Relaxed structures from a DFT study of these cases:
- a C dangling bond (backed by three C, a C on a Si site of the top layer) with added Cl near the interface of SiO2 on the polar faces of 4H-SiC (model 4)
- a C dangling bond (backed by three C, a C on a Si site of the top layer) near the interface of SiO2 on the polar faces of 4H-SiC (model 4)

They can include metastable forms and reference structures, such as a clean host or a free molecule. Learned potentials proposed many of the starting structures, and made any amorphous part.

A periodic cell (C92ClH7O62Si118, charge +1, net moment 1 μB), relaxed in r2SCAN:
280
Lattice="11.0972 0 0 -0.4268 11.089 0 -0.2095 -0.4619 25.8273" pbc="T T T"
C 10.215 9.208 0.548
C 8.886 4.112 0.643
C 1.648 0.386 0.702
C 9.739 1.117 0.711
C 6.714 1.912 0.683
C 0.763 3.323 0.703
C 7.178 9.957 0.677
C 4.183 10.659 0.735
C 3.769 2.568 0.822
C 5.922 4.708 0.801
C 2.947 5.527 0.77
C -0.044 6.272 0.753
C 8.046 7.027 0.785
C 5.071 7.729 0.82
C 2.186 8.554 0.754
Si 6.315 0.15 1.25
Si 0.352 1.603 1.334
Si 8.451 2.366 1.292
Si 2.477 3.811 1.346
Si 10.594 4.562 1.333
Si 1.678 6.783 1.294
Si 9.769 7.517 1.3
Si 0.802 9.743 1.301
Si 8.922 10.455 1.252
Si 3.348 0.836 1.367
Si 7.629 5.3 1.365
Si 4.643 6.002 1.356
Si 6.769 8.234 1.376
Si 5.444 3.05 1.509
Si 3.842 8.969 1.507
C 6.35 0.123 3.191
C 0.364 1.592 3.226
C 8.471 2.342 3.207
C 2.49 3.806 3.248
C 10.603 4.551 3.229
C 1.662 6.784 3.211
C 9.765 7.518 3.21
C 0.796 9.719 3.207
C 8.913 10.456 3.177
C 3.355 0.84 3.259
C 5.477 3.053 3.343
C 7.624 5.288 3.256
C 4.656 6.011 3.258
C 6.776 8.251 3.261
C 3.81 8.98 3.342
Si 9.752 1.097 3.835
Si -0.052 6.283 3.84
Si 10.185 9.231 3.842
Si 7.204 9.979 3.843
Si 1.643 0.355 3.859
Si 6.782 1.826 3.88
Si 3.76 2.566 3.904
Si 0.784 3.317 3.862
Si 8.905 4.054 3.867
Si 5.926 4.79 3.905
Si 2.933 5.534 3.857
Si 8.063 7.017 3.867
Si 5.087 7.735 3.909
Si 2.077 8.49 3.877
Si 4.23 10.72 3.889
C 1.642 0.359 5.748
C 9.748 1.098 5.737
C 0.783 3.315 5.748
C 2.927 5.537 5.745
C -0.061 6.278 5.735
C 10.18 9.237 5.736
C 7.198 9.98 5.743
C 6.777 1.832 5.769
C 3.772 2.572 5.778
C 8.902 4.051 5.756
C 5.923 4.794 5.779
C 8.053 7.015 5.756
C 5.072 7.749 5.782
C 2.069 8.496 5.758
C 4.221 10.719 5.771
Si 8.053 0.603 6.4
Si 5.068 1.345 6.409
Si 2.063 2.088 6.39
Si 10.179 2.817 6.392
Si 7.203 3.557 6.406
Si 4.208 4.301 6.387
Si 1.217 5.04 6.371
Si 9.332 5.777 6.381
Si 6.347 6.516 6.405
Si 3.356 7.259 6.388
Si 0.361 8.002 6.38
Si 8.474 8.743 6.38
Si 5.498 9.481 6.402
Si 2.505 10.222 6.387
Si 10.604 10.96 6.377
C -0.068 -0.12 8.271
C 8.046 0.606 8.299
C 5.066 1.343 8.303
C 2.064 2.099 8.275
C 10.177 2.818 8.297
C 7.2 3.559 8.303
C 4.209 4.298 8.267
C 1.215 5.042 8.257
C 9.322 5.777 8.273
C 6.33 6.518 8.288
C 3.351 7.259 8.275
C 0.356 8.005 8.273
C 8.465 8.745 8.275
C 5.492 9.482 8.302
C 2.503 10.225 8.278
Si 1.644 0.377 8.889
Si 9.744 1.094 8.938
Si 6.77 1.839 8.942
Si 3.776 2.579 8.895
Si 0.784 3.331 8.916
Si 8.908 4.057 8.934
Si 5.907 4.789 8.911
Si 2.925 5.524 8.882
Si -0.066 6.269 8.885
Si 8.034 7.013 8.892
Si 5.053 7.758 8.919
Si 2.072 8.496 8.891
Si 10.17 9.249 8.893
Si 7.198 9.977 8.938
Si 4.206 10.707 8.937
C 2.929 5.507 10.75
C 1.648 0.388 10.757
C 9.735 1.089 10.843
C 6.769 1.84 10.839
C 3.78 2.571 10.767
C 0.782 3.338 10.813
C 8.912 4.061 10.836
C 5.9 4.782 10.793
C -0.06 6.266 10.756
C 8.027 7.011 10.76
C 5.048 7.758 10.812
C 2.071 8.489 10.766
C 10.174 9.254 10.77
C 7.197 9.979 10.841
C 4.204 10.699 10.842
Si 9.75 7.511 11.332
Si 3.352 0.872 11.424
Si 0.352 1.605 11.414
Si 5.458 3.058 11.443
Si 2.511 3.784 11.421
Si 7.601 5.286 11.419
Si 4.614 6.024 11.403
Si 1.656 6.745 11.359
Si 6.764 8.253 11.438
Si 0.799 9.752 11.359
Si 6.339 0.12 11.493
Si 8.471 2.345 11.497
Si 10.614 4.583 11.498
Si 3.748 8.969 11.48
Si 8.901 10.444 11.522
C 9.745 7.508 13.146
C 1.692 6.687 13.199
C 0.84 9.797 13.198
C 3.386 1.019 13.338
C 0.331 1.608 13.266
C 2.625 3.657 13.334
C 7.562 5.273 13.298
C 4.594 6.028 13.272
C 6.772 8.247 13.327
C 6.336 0.124 13.397
C 8.45 2.36 13.415
C 5.298 3.01 13.361
C 3.724 8.966 13.438
C 10.64 4.608 13.493
C 8.908 10.411 13.54
C 3.768 2.55 13.766
Si 8.095 7.014 13.829
Si 1.641 0.413 13.878
Si 5.812 4.782 13.91
Si 2.932 5.461 13.902
Si -0.003 6.474 13.944
Si 5.083 7.709 13.939
Si 1.897 8.419 13.933
Si 10.346 9.1 13.948
Si 9.759 1.102 14.01
Si 6.726 1.862 14.041
Si 0.831 3.277 13.976
Si 8.858 4.113 14.035
Si 4.178 10.732 13.982
Si 7.131 9.939 14.085
C 0.378 8.011 15.156
O 8.431 6.987 15.435
O 1.421 0.421 15.512
O 5.69 4.937 15.531
O 2.811 5.478 15.529
O 10.004 1.192 15.641
Cl 3.78 2.49 15.574
O 0.777 3.025 15.612
O 5.366 7.526 15.551
O 4.217 10.556 15.61
O 6.947 1.961 15.662
O 8.609 4.364 15.655
O 6.769 9.891 15.714
Si 0.415 1.531 16.186
H 0.382 8.069 16.238
Si 8.461 5.76 16.506
Si 5.622 6.236 16.523
Si 5.432 10.21 16.63
Si 2.906 5.527 17.148
Si 6.731 1.875 17.267
O 7.054 6.053 17.315
O 9.795 5.763 17.4
O 6.136 0.414 17.548
O 1.45 6.136 17.545
O 4.317 6.298 17.482
O 5.652 2.988 17.705
O 0.54 1.461 17.767
O 4.908 9.183 17.788
O 3.209 4.164 17.973
O 8.052 1.939 18.222
Si -0.019 6.233 18.247
O -0.356 7.786 18.588
Si 4.496 3.491 18.716
Si 0.24 0.896 19.247
O 10.498 10.403 19.173
Si 4.587 9.629 19.329
O 3.919 -0.274 19.443
O 3.802 2.277 19.473
O 0.057 5.254 19.554
Si -0.014 8.97 19.637
O 10.134 1.81 19.845
Si 8.51 1.967 19.793
O 5.345 4.386 19.784
O 1.589 9.017 19.772
O 5.952 10.058 20.021
O 1.603 0.972 20.116
Si 3.221 0.976 20.18
O 2.267 6.48 20.238
O 4.043 8.379 20.214
O 7.899 3.381 20.356
Si 2.54 8.033 20.635
O 7.993 0.769 20.772
Si 1.101 5.461 20.756
Si 6.44 3.894 20.887
O 8.24 9.258 20.932
O 10.583 8.502 21.108
Si 7.077 10.356 21.098
O 1.831 4.16 21.397
O 5.82 2.585 21.604
O 8.589 6.743 21.734
O 3.658 1.073 21.752
Si 9.154 8.259 21.797
O 6.57 5.115 21.933
O 0.407 6.176 22.034
O 2.153 8.217 22.217
Si 4.577 2.151 22.518
O 6.564 10.075 22.615
Si 7.514 6.105 22.77
Si 2.457 4.372 22.896
O 3.791 3.498 22.963
Si 1.399 7.022 23.03
O 2.626 5.952 23.307
O 6.654 7.374 23.395
O 9.182 8.567 23.407
Si 6.26 8.942 23.733
O 5.205 1.528 23.89
O 8.272 5.186 23.917
O 7.655 2.553 24.045
O 4.652 9.02 23.954
O 2.977 -0.352 24.136
O 1.014 1.433 24.103
O 10.124 3.234 24.091
O 1.472 3.935 24.079
O -0.018 10.06 24.071
O 0.336 7.466 24.176
Si 10.377 8.678 24.503
Si 8.662 3.727 24.575
Si 1.48 0.001 24.668
Si 0.482 2.844 24.679
Si 6.273 2.272 24.851
Si 3.474 9.62 24.865
O 7.045 9.472 25.058
O 5.741 3.833 25.216
O 2.457 8.324 25.199
H 9.534 0.664 25.438
H 2.774 5.076 25.507
H -0.257 5.794 25.485
H 7.797 6.564 25.522
H 3.627 2.119 25.555
H 4.803 7.274 25.554

A periodic cell (C92ClH7O62Si118, charge +2), relaxed in r2SCAN:
280
Lattice="11.0972 0 0 -0.4268 11.089 0 -0.2095 -0.4619 25.8273" pbc="T T T"
C 10.216 9.208 0.545
C 8.886 4.114 0.641
C 1.648 0.387 0.698
C 9.739 1.119 0.707
C 6.714 1.915 0.681
C 0.763 3.324 0.7
C -0.045 6.272 0.749
C 2.189 8.556 0.745
C 7.179 9.957 0.666
C 4.185 10.661 0.731
C 3.768 2.57 0.817
C 5.923 4.707 0.793
C 2.948 5.528 0.766
C 8.046 7.029 0.781
C 5.07 7.73 0.816
Si 6.314 0.156 1.247
Si 8.923 10.459 1.247
Si 0.351 1.606 1.33
Si 8.45 2.371 1.288
Si 2.473 3.813 1.342
Si 10.592 4.563 1.33
Si 1.675 6.786 1.29
Si 9.769 7.52 1.297
Si 0.799 9.748 1.299
Si 3.346 0.839 1.363
Si 7.629 5.303 1.362
Si 4.641 6.005 1.354
Si 6.768 8.237 1.372
Si 5.441 3.051 1.505
Si 3.843 8.975 1.505
C 6.352 0.124 3.187
C 0.364 1.592 3.224
C 8.473 2.343 3.204
C 2.49 3.807 3.245
C 10.603 4.552 3.227
C 1.662 6.785 3.207
C 9.765 7.518 3.208
C 0.796 9.719 3.204
C 8.913 10.457 3.173
C 3.356 0.841 3.255
C 5.477 3.054 3.34
C 7.624 5.289 3.253
C 4.657 6.012 3.254
C 6.777 8.252 3.257
C 3.811 8.981 3.339
Si 9.753 1.097 3.834
Si -0.051 6.282 3.839
Si 10.186 9.23 3.841
Si 7.206 9.979 3.842
Si 1.645 0.355 3.857
Si 6.784 1.826 3.877
Si 3.762 2.566 3.903
Si 0.785 3.316 3.86
Si 8.907 4.053 3.865
Si 5.928 4.789 3.904
Si 2.934 5.533 3.855
Si 8.065 7.016 3.865
Si 5.089 7.734 3.907
Si 2.079 8.49 3.876
Si 4.232 10.72 3.887
C 1.642 0.36 5.746
C 9.748 1.1 5.735
C 0.782 3.316 5.747
C 2.926 5.539 5.742
C -0.061 6.28 5.733
C 10.18 9.239 5.734
C 7.198 9.981 5.742
C 6.777 1.833 5.767
C 3.772 2.573 5.776
C 8.902 4.052 5.753
C 5.923 4.795 5.778
C 8.052 7.016 5.754
C 5.072 7.75 5.779
C 2.069 8.497 5.757
C 4.221 10.72 5.769
Si 8.054 0.604 6.4
Si 5.069 1.346 6.409
Si 2.064 2.088 6.389
Si 10.18 2.817 6.392
Si 7.204 3.557 6.406
Si 4.208 4.301 6.386
Si 1.218 5.041 6.37
Si 9.333 5.777 6.38
Si 6.348 6.517 6.405
Si 3.356 7.259 6.388
Si 0.361 8.002 6.379
Si 8.475 8.744 6.38
Si 5.499 9.481 6.402
Si 2.506 10.223 6.386
Si 10.605 10.961 6.376
C -0.069 -0.118 8.27
C 8.045 0.608 8.298
C 5.065 1.344 8.302
C 2.063 2.101 8.274
C 10.176 2.819 8.296
C 7.2 3.561 8.303
C 4.208 4.3 8.266
C 1.214 5.043 8.256
C 9.322 5.779 8.272
C 6.33 6.52 8.287
C 3.351 7.26 8.275
C 0.355 8.007 8.272
C 8.465 8.747 8.275
C 5.492 9.484 8.301
C 2.503 10.227 8.277
Si 1.643 0.38 8.889
Si 9.742 1.096 8.939
Si 6.768 1.841 8.943
Si 3.775 2.582 8.896
Si 0.782 3.334 8.917
Si 8.906 4.06 8.935
Si 5.905 4.792 8.911
Si 2.923 5.527 8.883
Si -0.068 6.271 8.886
Si 8.033 7.016 8.893
Si 5.051 7.76 8.921
Si 2.07 8.499 8.892
Si 10.169 9.252 8.894
Si 7.197 9.98 8.94
Si 4.205 10.709 8.938
C 2.929 5.507 10.75
C 1.648 0.389 10.756
C 9.735 1.09 10.843
C 6.769 1.841 10.839
C 3.779 2.572 10.766
C 0.781 3.339 10.813
C 8.912 4.062 10.837
C 5.9 4.783 10.793
C -0.061 6.266 10.757
C 8.027 7.012 10.76
C 5.048 7.759 10.812
C 2.071 8.489 10.766
C 10.174 9.255 10.77
C 7.198 9.98 10.841
C 4.204 10.699 10.842
Si 9.748 7.514 11.335
Si 3.35 0.875 11.427
Si 0.35 1.608 11.417
Si 5.456 3.06 11.446
Si 2.509 3.786 11.424
Si 7.598 5.288 11.423
Si 4.611 6.026 11.407
Si 1.654 6.748 11.363
Si 6.762 8.255 11.442
Si 0.797 9.755 11.363
Si 6.337 0.123 11.497
Si 8.469 2.348 11.501
Si 10.612 4.585 11.503
Si 3.746 8.972 11.484
Si 8.899 10.447 11.527
C 9.745 7.508 13.148
C 1.693 6.688 13.201
C 0.841 9.799 13.2
C 3.386 1.02 13.338
C 0.332 1.61 13.267
C 2.624 3.657 13.334
C 7.56 5.273 13.299
C 4.592 6.028 13.274
C 6.771 8.247 13.328
C 6.335 0.125 13.397
C 8.45 2.361 13.416
C 5.296 3.009 13.361
C 3.724 8.965 13.439
C 10.639 4.609 13.495
C 8.907 10.413 13.54
C 3.771 2.547 13.771
Si 8.097 7.011 13.836
Si 1.643 0.413 13.884
Si 5.813 4.78 13.918
Si 2.932 5.459 13.911
Si 5.085 7.705 13.947
Si 1.898 8.416 13.94
Si 9.763 1.101 14.017
Si 6.729 1.86 14.05
Si 0.834 3.276 13.983
Si 8.859 4.112 14.043
Si 0 6.473 13.951
Si 10.35 9.096 13.956
Si 4.18 10.729 13.989
Si 7.131 9.937 14.094
C 0.381 8.009 15.161
O 8.433 6.983 15.439
O 1.421 0.422 15.515
O 5.687 4.937 15.535
O 2.808 5.477 15.533
O 10.006 1.192 15.644
Cl 3.781 2.489 15.574
O 0.778 3.024 15.615
O 5.368 7.522 15.555
O 4.217 10.557 15.612
O 6.948 1.96 15.665
O 8.604 4.362 15.657
O 6.766 9.89 15.716
Si 0.416 1.531 16.197
H 0.386 8.066 16.242
Si 8.46 5.757 16.514
Si 5.62 6.234 16.533
Si 5.43 10.21 16.639
Si 2.902 5.524 17.155
Si 6.733 1.876 17.274
O 7.053 6.05 17.318
O 9.798 5.756 17.399
O 1.447 6.133 17.547
O 4.312 6.298 17.485
O 6.139 0.414 17.552
O 5.651 2.988 17.703
O 0.543 1.46 17.774
O 4.902 9.18 17.788
O 3.209 4.158 17.971
O 8.056 1.942 18.221
Si -0.021 6.228 18.254
O -0.361 7.781 18.589
Si 4.495 3.486 18.718
O 10.499 10.399 19.173
Si 0.241 0.892 19.255
Si 4.585 9.621 19.334
O 3.921 -0.281 19.451
O 3.802 2.27 19.471
O 0.054 5.245 19.557
Si -0.013 8.966 19.636
O 10.135 1.808 19.848
Si 8.512 1.968 19.794
O 5.343 4.381 19.786
O 1.589 9.008 19.767
O 5.956 10.045 20.017
O 1.603 0.967 20.121
Si 3.221 0.97 20.183
O 2.262 6.472 20.241
O 4.044 8.369 20.216
O 7.901 3.383 20.355
Si 2.538 8.025 20.633
O 7.987 0.77 20.767
Si 1.098 5.452 20.758
Si 6.441 3.891 20.886
O 8.246 9.263 20.933
O -0.511 8.496 21.109
Si 7.078 10.356 21.092
O 1.83 4.152 21.401
O 5.827 2.578 21.603
O 8.584 6.743 21.729
O 3.656 1.073 21.755
Si 9.155 8.257 21.793
O 6.568 5.11 21.937
O 0.402 6.166 22.038
O 2.15 8.213 22.216
Si 4.58 2.151 22.512
O 6.562 10.075 22.611
Si 7.511 6.105 22.765
Si 2.466 4.37 22.894
O 3.805 3.504 22.959
Si 1.397 7.016 23.025
O 2.625 5.95 23.31
O 6.653 7.373 23.399
O 9.18 8.559 23.407
Si 6.26 8.941 23.724
O 5.203 1.529 23.89
O 8.269 5.192 23.919
O 7.659 2.555 24.045
O 4.653 9.017 23.957
O 2.976 -0.347 24.135
O 1 1.428 24.101
O 10.129 3.25 24.089
O 1.492 3.925 24.087
O -0.016 10.054 24.069
O 0.339 7.46 24.179
Si 10.379 8.671 24.494
Si 8.664 3.734 24.567
Si 1.477 0 24.659
Si 0.483 2.846 24.672
Si 6.274 2.273 24.843
Si 3.474 9.624 24.857
O 7.043 9.478 25.054
O 5.746 3.837 25.215
O 2.453 8.33 25.2
H 9.535 0.667 25.434
H 2.773 5.078 25.502
H -0.257 5.795 25.481
H 7.798 6.564 25.518
H 4.803 7.275 25.55
H 3.627 2.12 25.55
